Relaxed surfaces of Zr9Be8Si8PbBi (P3m1)

Miller indices refer to the conventional cell with roughly a = 3.7 Å, c = 36.0 Å. A slab's termination, or an adsorbate's site, needn't be the most stable one. Unless it was free, the lattice is the bulk crystal's, which may come from another functional.

A (0001) slab (8 Be, 1 Bi, 1 Pb, 8 Si and 9 Zr atoms), relaxed in r2SCAN with the first 19 atoms held:
27
Lattice="3.7212 0 0 -1.8606 3.2227 0 0 0 48.479" pbc="T T F"
Zr 0 0 13.352
Si 1.861 1.074 15.161
Be 0 2.148 15.16
Zr 0 0 16.973
Be 1.861 1.074 18.788
Si 0 2.148 18.786
Zr 0 0 20.598
Si 1.861 1.074 22.41
Be 0 2.148 22.41
Zr 0 0 24.224
Be 1.861 1.074 26.037
Si 0 2.148 26.036
Zr 0 0 27.848
Si 1.861 1.074 29.66
Be 0 2.148 29.658
Zr 0 0 31.474
Be 1.861 1.074 33.283
Si 0 2.148 33.286
Zr 0 0 35.095
Bi 1.861 1.074 7.388
Zr 0 0 9.794
Si 0 2.148 11.512
Be 1.861 1.074 11.55
Si 1.861 1.074 36.931
Be 0 2.148 36.916
Zr 0 0 38.65
Pb 0 2.148 41.167

A (01-15) slab (32 Be, 4 Bi, 4 Pb, 32 Si and 36 Zr atoms), relaxed in r2SCAN with the first 42 atoms held:
108
Lattice="3.7212 0 0 -1.8606 39.5344 0 0 0 26.7826" pbc="T T F"
Si 0 3.213 11.423
Si 1.861 11.151 11.409
Si 1.861 26.881 11.447
Si 0 34.814 11.435
Bi 0 18.571 11.626
Zr 1.861 5.307 11.665
Zr 0 13.144 11.696
Pb 1.861 15.739 11.714
Zr 1.861 21.117 11.667
Zr 0 28.973 11.689
Zr 1.861 36.908 11.677
Si 0 7.4 11.907
Si 0 23.124 11.947
Si 1.861 31.066 11.931
Si 0 39.001 11.919
Be 1.861 7.835 12.889
Be 1.861 23.576 12.922
Be 0 31.507 12.911
Be 1.861 39.439 12.9
Zr 1.861 1.997 13.142
Zr 0 9.928 13.132
Zr 0 25.666 13.165
Zr 1.861 33.597 13.155
Be 0 4.087 13.386
Be 1.861 12.026 13.371
Be 1.861 27.756 13.409
Be 0 35.69 13.397
Si 1.861 4.527 14.366
Si 0 12.464 14.352
Si 0 28.194 14.39
Si 1.861 36.128 14.378
Zr 0 6.621 14.608
Zr 1.861 14.458 14.639
Bi 1.861 19.885 14.569
Zr 0 22.431 14.609
Zr 1.861 30.286 14.632
Zr 0 38.221 14.62
Pb 0 17.052 14.657
Si 1.861 8.714 14.85
Si 0 0.78 14.862
Si 1.861 24.437 14.89
Si 0 32.38 14.874
Be 0 0.534 7.878
Be 1.861 24.324 7.896
Si 1.861 1.725 8.409
Si 0 25.446 8.433
Si 0 9.848 8.463
Si 1.861 33.577 8.478
Zr 0 3.931 8.83
Zr 1.861 11.769 8.817
Pb 0 14.39 8.831
Bi 1.861 17.445 8.834
Si 1.861 21.989 8.787
Zr 0 35.601 8.831
Si 1.861 37.774 8.774
Si 1.861 5.931 8.88
Zr 1.861 27.619 8.858
Si 0 29.619 8.904
Zr 0 19.966 8.969
Be 0 6.517 9.835
Be 1.861 30.193 9.862
Be 0 38.086 9.942
Be 0 22.299 9.964
Zr 1.861 8.635 10.16
Zr 0 32.336 10.171
Zr 0 0.682 10.352
Be 1.861 2.697 10.404
Be 0 10.695 10.445
Zr 1.861 24.383 10.377
Be 0 26.394 10.437
Be 1.861 34.39 10.465
Be 1.861 1.215 15.881
Be 0 9.176 15.86
Be 0 24.895 15.887
Be 1.861 32.853 15.885
Zr 0 3.3 16.099
Zr 1.861 11.222 16.068
Zr 1.861 26.975 16.121
Zr 0 34.906 16.092
Be 1.861 5.392 16.34
Be 0 13.297 16.301
Be 1.861 36.989 16.32
Be 0 29.07 16.365
Si 1.861 13.711 17.298
Si 0 37.419 17.329
Si 0 5.858 17.417
Zr 1.861 7.91 17.412
Pb 1.861 18.171 17.374
Zr 1.861 23.62 17.399
Zr 0 31.589 17.444
Zr 0 15.665 17.508
Si 1.861 29.537 17.453
Zr 1.861 39.46 17.472
Bi 0 21.192 17.589
Si 1.861 1.946 17.994
Si 0 9.944 17.959
Si 0 25.594 17.988
Si 1.861 33.637 17.98
Be 0 2.67 18.833
Zr 1.861 4.482 18.839
Be 1.861 10.669 18.781
Be 1.861 26.295 18.833
Be 0 34.361 18.806
Zr 0 12.553 18.904
Zr 0 28.128 18.854
Zr 1.861 36.256 18.92
Be 1.861 14.634 19.26
Be 0 38.319 19.302

A (10-15) slab (32 Be, 4 Bi, 4 Pb, 32 Si and 36 Zr atoms), relaxed in r2SCAN with the first 41 atoms held:
108
Lattice="3.7212 0 0 1.8606 39.5344 0 0 0 26.7969" pbc="T T F"
Bi 1.861 18.134 11.232
Si 1.861 2.775 11.436
Si 3.721 10.713 11.449
Si 3.721 26.443 11.412
Si 1.861 34.376 11.424
Zr 3.721 0.683 11.678
Zr 1.861 8.614 11.689
Zr 1.861 24.353 11.655
Zr 3.721 32.284 11.666
Si 3.721 6.525 11.933
Si 3.721 22.248 11.893
Si 1.861 30.191 11.908
Si 3.721 38.125 11.921
Pb 1.861 14.863 12.125
Be 1.861 6.084 12.912
Be 1.861 21.825 12.88
Be 3.721 29.755 12.89
Be 1.861 37.688 12.902
Zr 1.861 11.831 13.125
Zr 1.861 27.66 13.131
Zr 3.721 35.595 13.144
Zr 3.721 3.994 13.156
Zr 3.721 19.804 13.154
Be 1.861 1.898 13.397
Be 3.721 9.837 13.411
Be 3.721 25.566 13.374
Be 1.861 33.5 13.386
Bi 3.721 16.82 14.175
Si 3.721 1.462 14.379
Si 1.861 9.399 14.392
Si 1.861 25.13 14.355
Si 3.721 33.063 14.367
Zr 3.721 7.301 14.632
Zr 3.721 23.039 14.598
Zr 1.861 30.97 14.609
Zr 3.721 38.904 14.621
Si 1.861 20.935 14.835
Si 1.861 5.211 14.876
Si 3.721 28.877 14.851
Si 1.861 36.812 14.864
Pb 3.721 13.55 15.068
Be 1.861 5.384 7.871
Be 1.861 37.026 7.876
Si 3.721 4.187 8.397
Si 3.721 35.855 8.406
Si 1.861 11.887 8.461
Bi 3.721 19.354 8.514
Si 1.861 27.743 8.47
Zr 1.861 1.982 8.844
Si 1.861 7.686 8.779
Zr 3.721 9.86 8.845
Zr 3.721 25.726 8.811
Zr 1.861 33.657 8.832
Si 1.861 39.368 8.782
Si 1.861 23.655 8.867
Si 3.721 31.661 8.884
Pb 3.721 16.118 9.35
Be 3.721 23.125 9.84
Be 1.861 31.07 9.834
Be 3.721 39.062 9.948
Be 3.721 7.399 9.951
Zr 3.721 13.045 10.091
Zr 1.861 21.136 10.245
Zr 3.721 28.944 10.173
Zr 1.861 36.919 10.343
Be 3.721 3.249 10.401
Zr 1.861 5.282 10.356
Be 3.721 34.896 10.409
Be 1.861 11.103 10.464
Be 1.861 26.9 10.452
Be 3.721 4.777 15.899
Be 3.721 20.513 15.852
Be 1.861 28.405 15.859
Be 3.721 36.353 15.854
Zr 1.861 2.687 16.11
Zr 3.721 10.513 16.064
Zr 1.861 18.517 16.136
Zr 3.721 26.354 16.066
Zr 1.861 34.272 16.086
Be 1.861 8.507 16.321
Be 1.861 24.288 16.3
Be 3.721 32.187 16.339
Be 3.721 0.603 16.353
Si 3.721 8.078 17.305
Si 3.721 23.855 17.304
Si 1.861 0.14 17.437
Bi 1.861 15.381 17.357
Zr 1.861 21.82 17.438
Zr 3.721 29.674 17.422
Si 1.861 31.719 17.416
Zr 1.861 37.622 17.423
Zr 1.861 6.067 17.504
Si 3.721 35.615 17.949
Si 3.721 4.033 17.999
Pb 1.861 12.207 18.044
Si 3.721 19.81 17.967
Si 1.861 27.626 17.957
Zr 3.721 17.258 18.702
Be 1.861 3.319 18.838
Be 1.861 19.04 18.813
Be 3.721 26.906 18.778
Zr 3.721 33.095 18.834
Be 1.861 34.929 18.8
Zr 3.721 1.504 18.856
Zr 1.861 9.255 18.858
Zr 1.861 25.008 18.899
Be 3.721 7.37 19.349
Be 3.721 22.951 19.277

A (10-10) slab (32 Be, 4 Bi, 4 Pb, 32 Si and 36 Zr atoms), relaxed in r2SCAN with the first 36 atoms held:
108
Lattice="3.7212 0 0 0 36.1017 0 0 0 26.8164" pbc="T T F"
Zr 0 0.001 11.797
Zr 0 3.625 11.797
Zr 0 7.25 11.797
Zr 0 10.872 11.797
Zr 0 14.394 11.797
Zr 0 21.687 11.797
Zr 0 25.23 11.797
Zr 0 28.851 11.797
Zr 0 32.477 11.797
Si 1.861 1.813 12.871
Be 1.861 5.435 12.871
Si 1.861 9.063 12.871
Be 1.861 12.69 12.871
Pb 1.861 16.756 12.871
Si 1.861 23.405 12.871
Be 1.861 27.039 12.871
Si 1.861 30.664 12.871
Be 1.861 34.289 12.871
Be 0 1.813 13.945
Si 0 5.437 13.945
Be 0 9.059 13.945
Si 0 12.69 13.945
Bi 0 19.378 13.945
Be 0 23.421 13.945
Si 0 27.04 13.945
Be 0 30.667 13.945
Si 0 34.289 13.945
Zr 1.861 0.001 15.02
Zr 1.861 3.625 15.02
Zr 1.861 7.25 15.02
Zr 1.861 10.872 15.02
Zr 1.861 14.394 15.02
Zr 1.861 21.687 15.02
Zr 1.861 25.23 15.02
Zr 1.861 28.851 15.02
Zr 1.861 32.477 15.02
Be 0 1.811 7.411
Be 0 9.111 7.415
Be 0 23.42 7.44
Be 0 30.675 7.411
Si 0 5.429 7.487
Si 0 12.601 7.492
Si 0 27.059 7.496
Si 0 34.29 7.489
Bi 0 19.573 7.612
Zr 1.861 3.66 8.586
Zr 1.861 7.203 8.586
Zr 1.861 10.863 8.622
Zr 1.861 14.239 8.577
Zr 1.861 21.761 8.649
Zr 1.861 25.308 8.596
Zr 1.861 28.825 8.59
Zr 1.861 32.517 8.592
Zr 1.861 36.064 8.588
Si 0 1.811 9.593
Be 0 5.431 9.645
Si 0 9.03 9.606
Pb 0 16.641 9.588
Si 0 23.485 9.627
Si 0 30.673 9.595
Be 0 34.293 9.648
Be 0 12.638 9.66
Be 0 27.056 9.655
Bi 1.861 19.31 10.604
Be 1.861 1.811 10.71
Si 1.861 5.433 10.724
Be 1.861 9.037 10.719
Si 1.861 12.665 10.74
Be 1.861 23.449 10.729
Si 1.861 27.055 10.731
Be 1.861 30.671 10.712
Si 1.861 34.291 10.725
Pb 0 16.769 15.808
Si 0 1.811 16.092
Be 0 5.43 16.104
Si 0 9.052 16.087
Be 0 12.673 16.095
Si 0 23.398 16.108
Be 0 27.107 16.082
Si 0 30.668 16.097
Be 0 34.291 16.103
Be 1.861 1.811 17.17
Si 1.861 5.427 17.221
Be 1.861 9.044 17.165
Si 1.861 12.614 17.195
Be 1.861 23.528 17.214
Si 1.861 27.133 17.204
Be 1.861 30.684 17.176
Si 1.861 34.297 17.22
Bi 1.861 19.838 17.672
Zr 0 25.324 18.081
Zr 0 0.037 18.229
Zr 0 3.584 18.228
Zr 0 7.276 18.224
Zr 0 10.8 18.227
Zr 0 14.357 18.167
Zr 0 32.452 18.221
Zr 0 28.918 18.264
Pb 1.861 16.841 18.48
Zr 0 22.074 18.519
Si 1.861 1.81 19.328
Si 1.861 9.036 19.321
Si 1.861 30.69 19.337
Be 1.861 5.433 19.403
Be 1.861 12.769 19.358
Si 1.861 23.833 19.418
Be 1.861 26.754 19.399
Be 1.861 34.279 19.402

A (01-15) slab (32 Be, 4 Bi, 4 Pb, 32 Si and 36 Zr atoms), relaxed in r2SCAN with the first 42 atoms held:
108
Lattice="3.7212 0 0 -1.8606 39.5344 0 0 0 26.7947" pbc="T T F"
Si 1.861 1.9 11.423
Si 0 9.837 11.409
Si 0 25.568 11.447
Si 1.861 33.501 11.435
Bi 1.861 17.258 11.626
Zr 0 3.994 11.665
Zr 1.861 11.831 11.696
Pb 0 14.425 11.714
Zr 0 19.804 11.667
Zr 1.861 27.66 11.689
Zr 0 35.595 11.677
Si 1.861 6.087 11.907
Si 1.861 21.81 11.947
Si 0 29.753 11.931
Si 1.861 37.688 11.919
Be 0 6.522 12.889
Be 0 22.263 12.922
Be 1.861 30.193 12.911
Be 0 38.126 12.9
Zr 0 0.683 13.142
Zr 1.861 8.614 13.132
Zr 1.861 24.353 13.165
Zr 0 32.284 13.155
Be 1.861 2.774 13.386
Be 0 10.713 13.371
Be 0 26.442 13.409
Be 1.861 34.376 13.397
Si 0 3.213 14.366
Si 1.861 11.151 14.352
Si 1.861 26.881 14.39
Si 0 34.814 14.378
Zr 1.861 5.307 14.608
Zr 0 13.144 14.639
Bi 0 18.571 14.569
Zr 1.861 21.117 14.609
Zr 0 28.973 14.632
Zr 1.861 36.908 14.62
Pb 1.861 15.739 14.657
Si 0 7.4 14.85
Si 0 23.124 14.89
Si 1.861 31.066 14.874
Si 0 39.001 14.862
Be 1.86 30.87 7.872
Be 0 38.785 7.875
Si 0 0.422 8.405
Si 0 32.072 8.397
Si 1.86 8.526 8.463
Si 1.86 24.344 8.493
Zr 1.861 2.621 8.832
Zr 0 10.444 8.812
Pb 1.862 13.074 8.84
Zr 0 26.367 8.844
Si 1.86 28.557 8.781
Zr 1.861 34.293 8.845
Si 0 36.442 8.781
Si 0 4.619 8.879
Bi -0.002 16.056 8.86
Si 0 20.457 8.907
Zr 1.859 18.567 8.953
Be 1.861 5.206 9.835
Be 1.86 21.037 9.866
Be 1.861 36.749 9.945
Be 0 28.853 9.951
Zr 0 7.32 10.162
Zr 0 23.129 10.208
Zr 0 38.892 10.342
Be 0 1.382 10.408
Be 1.86 9.382 10.443
Zr 1.861 30.991 10.352
Be 0 33.023 10.398
Be 1.861 25.162 10.478
Be 1.861 7.866 15.861
Be 1.861 23.604 15.907
Be 0 31.499 15.894
Be 1.861 39.456 15.853
Zr 1.861 2.001 16.087
Zr 0 9.911 16.07
Zr 0 25.656 16.107
Zr 1.861 33.586 16.113
Be 0 4.081 16.341
Be 1.861 11.989 16.299
Be 1.861 27.741 16.331
Be 0 35.669 16.353
Si 0 12.403 17.298
Si 0 28.172 17.342
Si 1.861 4.553 17.42
Zr 0 6.601 17.414
Pb 0 16.88 17.382
Zr 0 22.355 17.425
Si 1.861 36.131 17.438
Zr 0 38.185 17.42
Zr 1.861 14.36 17.507
Zr 1.861 30.206 17.482
Bi 1.861 19.927 17.612
Si 0 0.654 17.949
Si 1.861 8.635 17.961
Si 1.861 24.366 18.011
Si 0 32.221 18.01
Be 1.861 1.34 18.8
Zr 0 3.171 18.834
Be 0 9.363 18.784
Be 0 25.102 18.831
Be 1.861 32.943 18.845
Zr 1.861 11.246 18.903
Zr 1.861 27.001 18.929
Zr 0 34.758 18.852
Be 0 13.338 19.256
Be 0 29.084 19.314

A (10-15) slab (32 Be, 4 Bi, 4 Pb, 32 Si and 36 Zr atoms), relaxed in r2SCAN with the first 41 atoms held:
108
Lattice="3.7212 0 0 1.8606 39.5344 0 0 0 26.809" pbc="T T F"
Bi 1.861 18.134 11.245
Si 1.861 2.775 11.448
Si 3.721 26.443 11.424
Si 1.861 34.376 11.436
Si 3.721 10.713 11.461
Zr 3.721 0.683 11.69
Zr 1.861 8.614 11.701
Zr 1.861 24.353 11.668
Zr 3.721 32.284 11.678
Si 3.721 6.525 11.945
Si 3.721 22.248 11.905
Si 1.861 30.191 11.921
Si 3.721 38.125 11.933
Pb 1.861 14.863 12.137
Be 1.861 6.084 12.924
Be 1.861 21.825 12.892
Be 3.721 29.755 12.903
Be 1.861 37.688 12.914
Zr 1.861 11.831 13.137
Zr 1.861 27.66 13.144
Zr 3.721 3.994 13.168
Zr 3.721 19.804 13.166
Zr 3.721 35.595 13.156
Be 1.861 1.898 13.409
Be 3.721 9.837 13.423
Be 3.721 25.566 13.386
Be 1.861 33.5 13.398
Bi 3.721 16.82 14.187
Si 3.721 1.462 14.391
Si 1.861 9.399 14.404
Si 1.861 25.13 14.367
Si 3.721 33.063 14.379
Zr 3.721 7.301 14.644
Zr 3.721 23.039 14.61
Zr 1.861 30.97 14.621
Zr 3.721 38.904 14.633
Si 1.861 20.935 14.847
Si 1.861 5.211 14.888
Si 3.721 28.877 14.863
Si 1.861 36.812 14.876
Pb 3.721 13.55 15.08
Be 1.861 5.438 7.9
Be 3.721 29.122 7.878
Si 3.721 4.247 8.432
Si 1.861 27.922 8.406
Si 1.861 11.898 8.474
Bi 3.721 19.353 8.525
Si 3.721 35.614 8.48
Si 1.861 7.711 8.792
Zr 3.721 25.723 8.833
Si 3.721 31.415 8.774
Zr 1.861 33.592 8.831
Si 3.721 0.056 8.908
Zr 1.861 2.056 8.853
Zr 3.721 9.873 8.855
Si 1.861 23.672 8.879
Pb 3.721 16.12 9.358
Be 3.721 23.141 9.851
Be 1.861 31.103 9.941
Be 3.721 39.002 9.862
Be 3.721 7.406 9.962
Zr 3.721 13.049 10.107
Zr 1.861 36.857 10.175
Zr 1.861 21.137 10.255
Be 3.721 3.287 10.431
Zr 1.861 5.299 10.38
Be 1.861 26.951 10.402
Zr 3.721 28.973 10.354
Be 1.861 11.11 10.478
Be 3.721 34.804 10.467
Be 3.721 20.489 15.828
Be 3.721 4.771 15.911
Be 1.861 28.448 15.882
Be 3.721 36.338 15.885
Zr 1.861 2.68 16.119
Zr 3.721 10.509 16.076
Zr 1.861 18.502 16.114
Zr 3.721 26.361 16.096
Zr 1.861 34.287 16.09
Be 1.861 8.505 16.334
Be 1.861 24.287 16.343
Be 3.721 32.205 16.322
Be 3.721 0.586 16.364
Si 3.721 8.073 17.318
Si 1.861 31.777 17.33
Si 1.861 0.122 17.438
Bi 1.861 15.393 17.36
Zr 1.861 21.779 17.402
Si 3.721 23.824 17.423
Zr 1.861 37.604 17.447
Zr 1.861 6.063 17.517
Zr 3.721 29.738 17.472
Si 3.721 19.776 17.912
Si 3.721 4.022 18.009
Pb 1.861 12.217 18.047
Si 1.861 27.724 17.996
Si 3.721 35.554 17.978
Zr 3.721 17.258 18.734
Be 1.861 3.304 18.849
Be 1.861 19.046 18.773
Zr 1.861 25.191 18.843
Be 3.721 27.006 18.832
Be 1.861 34.834 18.804
Zr 3.721 1.488 18.865
Zr 1.861 9.257 18.866
Zr 3.721 32.939 18.922
Be 1.861 30.874 19.302
Be 3.721 7.374 19.366

A (01-11) slab (32 Be, 4 Bi, 4 Pb, 32 Si and 36 Zr atoms), relaxed in r2SCAN with the first 46 atoms held:
108
Lattice="3.7212 0 0 -1.8606 36.2452 0 0 0 29.0268" pbc="T T F"
Zr 0 11.402 11.942
Si 1.861 23.981 11.897
Si 0 34.917 11.999
Zr 0 7.795 12.264
Be 0 31.309 12.321
Pb 1.861 17.358 12.488
Zr 0 4.184 12.586
Si 0 27.697 12.644
Be 1.861 13.309 12.85
Zr 0 0.574 12.908
Be 0 24.092 12.966
Si 1.861 9.695 13.172
Zr 1.861 33.208 13.231
Bi 0 20.066 13.325
Be 1.861 6.082 13.495
Zr 1.861 29.597 13.553
Si 1.861 2.475 13.817
Si 0 13.404 13.92
Zr 1.861 25.99 13.875
Be 0 35.108 14.139
Be 0 9.788 14.243
Zr 1.861 22.46 14.19
Si 0 31.498 14.462
Si 0 6.179 14.565
Zr 1.861 15.197 14.838
Be 0 27.887 14.784
Be 0 2.57 14.887
Si 0 24.267 15.107
Zr 1.861 11.688 15.151
Si 1.861 35.204 15.209
Zr 1.861 8.081 15.473
Be 1.861 31.596 15.531
Pb 0 17.644 15.698
Zr 1.861 4.47 15.796
Si 1.861 27.983 15.854
Zr 1.861 0.86 16.118
Be 0 13.595 16.06
Be 1.861 24.379 16.176
Si 0 9.982 16.382
Zr 0 33.494 16.44
Bi 1.861 20.352 16.535
Be 0 6.368 16.705
Zr 0 29.883 16.763
Si 0 2.761 17.027
Si 1.861 13.691 17.13
Zr 0 26.276 17.085
Si -0.002 12.775 7.506
Be -0.001 9.23 7.736
Si 0 5.595 8.134
Be 0 1.988 8.377
Zr 1.859 14.499 8.468
Zr 1.86 11.111 8.76
Si 1.86 34.626 8.777
Be 1.86 31.018 9.027
Zr 1.86 7.46 9.073
Pb -0.003 16.978 9.292
Zr 1.861 3.931 9.386
Si 1.861 27.403 9.434
Zr 1.861 0.248 9.712
Be -0.001 12.969 9.658
Be 1.861 23.729 9.733
Si 0 9.377 9.92
Zr 0 32.959 10.038
Be 0 5.791 10.283
Bi 1.86 19.765 10.277
Zr 0 29.274 10.36
Si 0 2.178 10.552
Si 1.86 13.077 10.73
Zr 0 25.752 10.696
Be 1.861 34.821 10.928
Be 1.86 9.481 11.027
Zr 0 22.191 11.029
Si 1.86 31.208 11.202
Si 1.861 5.888 11.358
Zr -0.001 14.888 11.628
Be 1.861 27.603 11.578
Be 1.861 2.28 11.665
Be 1.861 10.072 17.449
Zr 0 22.747 17.437
Be 1.86 35.398 17.361
Si 1.86 31.791 17.669
Si 1.861 6.469 17.825
Zr 0 15.462 17.989
Be 1.861 28.204 17.992
Be 1.861 2.858 18.099
Zr 0 11.928 18.333
Si 1.861 24.583 18.315
Si 0 35.502 18.473
Zr 0 8.403 18.666
Pb 1.857 17.948 18.693
Be 0 31.895 18.743
Zr 0 4.72 18.991
Si 0 28.321 19.098
Zr 0 1.185 19.313
Be 1.86 13.981 19.297
Be 0.001 24.753 19.391
Si 1.86 10.273 19.593
Zr 1.86 33.751 19.637
Bi 0.004 20.864 19.935
Be 1.862 6.663 19.998
Zr 1.861 30.228 19.958
Si 1.861 3.05 20.249
Zr 1.861 26.607 20.244
Zr 1.862 23.228 20.649
Be 0 35.69 20.648
Si -0.001 32.088 20.893
Be 0 28.43 21.289
Si 0.001 25.01 21.546

A (10-11) slab (32 Be, 4 Bi, 4 Pb, 32 Si and 36 Zr atoms), relaxed in r2SCAN with the first 52 atoms held:
108
Lattice="3.7212 0 0 1.8606 36.2452 0 0 0 29.7463" pbc="T T F"
Si 1.861 8.358 11.933
Zr 3.721 21.028 11.985
Si 1.861 33.675 12.036
Be 1.861 11.971 12.255
Zr 3.721 24.557 12.3
Be 3.721 1.042 12.358
Pb 1.861 16.021 12.617
Zr 3.721 28.164 12.622
Si 3.721 4.651 12.68
Zr 3.721 31.775 12.944
Be 3.721 8.259 13.002
Si 1.861 22.643 13.208
Si 3.721 11.876 13.325
Zr 3.721 35.386 13.267
Be 1.861 26.263 13.531
Zr 1.861 2.751 13.589
Zr 1.861 6.362 13.911
Bi 3.721 18.538 13.92
Si 1.861 29.874 13.853
Zr 1.861 9.969 14.233
Be 1.861 33.484 14.176
Be 3.721 22.564 14.279
Si 3.721 0.851 14.498
Zr 1.861 13.478 14.547
Si 3.721 26.169 14.601
Be 3.721 4.458 14.82
Be 3.721 29.781 14.923
Si 3.721 8.072 15.143
Zr 1.861 20.741 15.195
Si 3.721 33.389 15.245
Be 3.721 11.685 15.465
Zr 1.861 24.27 15.51
Be 1.861 0.756 15.568
Pb 3.721 15.734 15.827
Zr 1.861 27.877 15.832
Si 1.861 4.365 15.89
Be 1.861 7.973 16.212
Zr 1.861 31.488 16.154
Si 3.721 22.357 16.418
Si 1.861 11.589 16.535
Zr 1.861 35.1 16.477
Be 3.721 25.976 16.741
Zr 3.721 2.464 16.799
Zr 3.721 6.076 17.121
Bi 1.861 18.251 17.13
Si 3.721 29.587 17.063
Zr 3.721 9.682 17.443
Be 3.721 33.198 17.385
Be 1.861 22.277 17.489
Si 1.861 0.564 17.708
Zr 3.721 13.191 17.756
Si 1.861 25.882 17.811
Be 3.722 23.261 7.813
Bi 3.722 19.081 8.164
Si 3.721 26.784 8.182
Be 3.721 30.377 8.416
Zr 1.861 21.466 8.788
Si 3.721 33.971 8.813
Be 1.86 1.334 9.062
Zr 1.861 24.959 9.137
Zr 1.861 28.438 9.427
Si 1.861 4.951 9.463
Be 1.861 8.595 9.743
Zr 1.861 32.105 9.752
Si 3.721 23.047 9.984
Si 1.86 12.126 10.1
Zr 1.861 35.637 10.071
Be 3.721 26.588 10.334
Zr 3.721 3.08 10.394
Si 3.721 30.181 10.592
Zr 3.721 6.618 10.731
Bi 1.859 18.762 10.698
Be 3.721 33.776 10.964
Zr 3.721 10.272 11.068
Be 1.861 22.891 11.075
Si 1.861 1.145 11.237
Zr 3.721 13.657 11.344
Si 1.86 26.481 11.407
Be 1.861 4.75 11.609
Be 1.861 30.076 11.704
Be 1.86 4.164 18.039
Be 1.86 29.49 18.134
Si 1.861 7.764 18.339
Zr 3.72 20.548 18.391
Si 1.86 33.094 18.507
Be 1.861 11.373 18.671
Zr 3.721 23.966 18.678
Be 3.721 0.463 18.78
Pb 1.862 15.508 18.864
Zr 3.721 27.622 19.014
Si 3.721 4.056 19.15
Zr 3.721 31.16 19.349
Be 3.721 7.651 19.412
Si 1.861 22.105 19.636
Zr 3.721 34.846 19.672
Si 3.722 11.186 19.762
Zr 1.86 2.135 19.994
Be 1.861 25.648 20
Zr 1.86 5.802 20.31
Si 1.861 29.289 20.281
Zr 1.861 9.286 20.624
Be 1.861 32.905 20.681
Si 3.721 0.267 20.93
Zr 1.861 12.749 20.932
Be 3.721 3.874 21.327
Pb 3.723 15.2 21.38
Si 3.721 7.45 21.563
Be 3.72 11.026 21.948

A (01-15) slab (32 Be, 4 Bi, 4 Pb, 32 Si and 36 Zr atoms), relaxed in r2SCAN with the first 42 atoms held:
108
Lattice="3.7212 0 0 -1.8606 39.5344 0 0 0 26.7827" pbc="T T F"
Si 1.861 4.527 11.909
Si 0 12.464 11.895
Si 0 28.194 11.933
Si 1.861 36.128 11.921
Bi 1.861 19.885 12.112
Zr 0 6.621 12.151
Zr 1.861 14.458 12.182
Pb 0 17.052 12.2
Zr 0 22.431 12.152
Zr 1.861 30.286 12.175
Zr 0 38.221 12.163
Si 0 0.78 12.405
Si 1.861 8.714 12.393
Si 1.861 24.437 12.433
Si 0 32.38 12.417
Be 1.861 1.218 13.386
Be 0 9.148 13.375
Be 0 24.89 13.408
Be 1.861 32.82 13.397
Zr 0 3.31 13.628
Zr 1.861 11.241 13.618
Zr 0 34.911 13.64
Zr 1.861 26.98 13.651
Be 1.861 5.401 13.872
Be 0 13.34 13.857
Be 0 29.069 13.895
Be 1.861 37.003 13.883
Si 1.861 13.778 14.838
Si 0 5.84 14.852
Si 1.861 29.508 14.875
Si 0 37.441 14.864
Zr 0 0.001 15.105
Zr 1.861 7.934 15.093
Zr 0 15.771 15.125
Pb 1.861 18.366 15.143
Bi 0 21.198 15.055
Zr 1.861 23.744 15.095
Zr 0 31.6 15.118
Si 1.861 2.094 15.348
Si 0 10.027 15.336
Si 0 25.751 15.376
Si 1.861 33.693 15.36
Be 0 22.304 7.508
Be 0 38.124 7.481
Zr 0 0.654 7.863
Zr 1.861 8.805 7.93
Be 0 10.647 7.95
Zr 1.861 24.346 7.879
Zr 0 32.423 7.945
Be 1.861 2.548 7.977
Be 0 26.232 8.002
Be 1.861 34.235 7.951
Si 0 3.274 8.802
Si 1.861 11.35 8.782
Si 1.861 26.958 8.824
Si 0 34.961 8.788
Zr 1.861 5.327 9.34
Si 0 7.381 9.325
Pb 1.861 15.826 9.285
Zr 1.861 21.2 9.273
Zr 1.861 36.983 9.31
Zr 0 13.299 9.384
Bi 0 18.696 9.397
Zr 0 28.993 9.371
Si 1.861 31.046 9.367
Si 0 23.17 9.486
Si 0 39.025 9.454
Be 1.861 7.847 10.414
Be 0 31.513 10.444
Be 1.861 23.602 10.48
Be 1.861 39.453 10.462
Zr 1.861 2.003 10.691
Zr 0 9.94 10.661
Zr 0 25.676 10.708
Zr 1.861 33.606 10.683
Be 0 4.058 10.896
Be 1.861 12.041 10.89
Be 1.861 27.725 10.924
Be 0 35.693 10.901
Be 0 2.517 16.318
Be 1.861 10.504 16.347
Be 1.861 26.248 16.33
Zr 0 12.519 16.403
Be 0 34.213 16.378
Zr 1.861 36.226 16.43
Zr 1.861 4.57 16.61
Zr 0 28.294 16.602
Be 1.861 14.598 16.822
Be 0 38.356 16.841
Be 0 6.71 16.922
Be 1.861 30.39 16.954
Zr 1.861 16.889 17.829
Pb 0 19.463 17.805
Si 1.861 7.282 17.879
Zr 0 9.282 17.924
Si 0 30.985 17.903
Zr 1.861 1.307 17.952
Si 0 14.883 18.006
Zr 0 25.18 18.002
Zr 1.861 32.983 17.955
Si 1.861 38.669 18.008
Bi 1.861 22.701 18.056
Si 0 3.33 18.305
Si 1.861 11.448 18.348
Si 1.861 27.124 18.304
Si 0 35.185 18.374
Be 0 12.568 18.884
Be 1.861 36.377 18.904
